Ga3SbS3 (Cm)

Ga3SbS3 was built from In3AsS3 (Cm; itself a constructed crystal) by replacing As by Sb, then replacing In by Ga.

Our DFT code relaxed the cell in r2SCAN, with our DFT code's soft PAW datasets, plane waves to 500 eV, Gaussian smearing of 0.1 eV. A copy was also relaxed with the hybrid HSE06 (our DFT code) and PBEsol (our DFT code).

Computing times, on virtual CPUs of a shared AMD EPYC server
Method | k-points | One run
r2SCAN (our DFT code) | 10×10×6 | 4.5 min on 1 CPU
PBEsol (our DFT code) | 10×10×6 | 2.2 min on 1 CPU
rMS-RPBEl (VASP) | 10×10×6 | not given
r2SCAN+SOC (our DFT code) | 10×10×6 | 5.9 min on 4 CPUs
HSE06 (our DFT code) | 10×10×6 | 1.8 min on 12 CPUs
One run is the wall time to compute the 7-atom cell from scratch, at fixed geometry with those k-points, plus any analysis of its bands, orbitals and charges, which differs between methods.

Spin-orbit coupling is left out of the properties listed below, though the crystal holds Sb. The formation energy's elemental references include the S8 molecule.

The crystal is monoclinic (Cm). Its primitive cell in fractional coordinates:
a, b, c = 6.972, 6.972, 6.851 Å; α, β, γ = 99.52°, 99.52°, 32.51°
S 0.1744 0.1744 0.0623
S 0.6697 0.6697 0.5623
S 0.9425 0.9425 0.3069
Sb 0.4143 0.4143 0.8081
Ga 0.0062 0.0062 0.01
Ga 0.2148 0.2148 0.763
Ga 0.4956 0.4956 0.4899

Property | r2SCAN | HSE06 | PBEsol
Band gap (eV) | 0.42 | 0.81 | 0.03
Formation energy (eV/atom) | −0.591 | −0.569 | −0.461
Volume per atom (Å³) | 25.19 | 25.47 | 24.80
Bulk modulus (GPa) | n/a | n/a | 33
Shear modulus (GPa) | n/a | n/a | 18
Debye temperature from elasticity (K) | n/a | n/a | 237

In r2SCAN the gap is nearly direct; the valence edge is mainly Sb p and S p. The machine-learned potential PET-OMAD-S has no result, as its relaxation didn't settle in 90 steps.

At 0 K, r2SCAN finds no imaginary vibration at the zone centre.